Relaxed point defects in Ta5Au (Cmmm)

Each is one defect in a periodic cell, named by the atoms that it adds and removes. Nearby atoms may have rearranged, and its site needn't be the most stable one. Unless it was free, the lattice is the bulk crystal's, which may come from another functional.

One Ta vacancy (Au8Ta39), relaxed in r2SCAN:
47
Lattice="-5.1613 -6.7222 -4.6106 -5.1613 6.7222 -4.6106 13.7634 0 0" pbc="T T T"
Ta -6.813 0 -9.196
Au 1.822 0 -7.053
Au 5.004 0 -7.037
Ta 3.425 -2.269 -6.927
Ta -6.912 -2.222 -6.917
Ta -3.421 -2.236 -6.884
Ta 0.022 -2.236 -6.935
Au -5.127 0 -6.866
Au -1.701 0 -6.887
Ta -6.912 2.222 -6.917
Ta -3.421 2.236 -6.884
Ta 0.022 2.236 -6.935
Ta 3.425 2.269 -6.927
Ta 6.817 0 -4.693
Ta -3.45 -4.506 -4.601
Ta 0.006 -4.495 -4.605
Ta 3.435 -4.495 -4.617
Ta 6.891 -4.506 -4.621
Ta 1.72 -2.268 -4.611
Ta -5.161 -2.227 -4.611
Ta -1.685 -2.227 -4.594
Ta 5.125 -2.227 -4.627
Ta 0.059 0 -4.63
Ta 3.382 0 -4.591
Ta -5.161 2.227 -4.611
Ta -1.685 2.227 -4.594
Ta 5.125 2.227 -4.627
Ta 1.72 2.268 -4.611
Ta -3.45 4.506 -4.601
Ta 0.006 4.495 -4.605
Ta 3.435 4.495 -4.617
Ta 6.891 4.506 -4.621
Ta -3.376 0 -4.529
Au 8.568 0 -2.355
Ta 0.015 -2.269 -2.294
Ta 3.419 -2.236 -2.286
Ta 6.862 -2.236 -2.337
Ta 10.353 -2.222 -2.305
Au 5.142 0 -2.335
Ta 3.419 2.236 -2.286
Ta 6.862 2.236 -2.337
Ta 10.353 2.222 -2.305
Ta 0.015 2.269 -2.294
Au -1.563 0 -2.184
Au 1.619 0 -2.168
Ta 6.882 0 0
Ta 10.254 0 -0.025
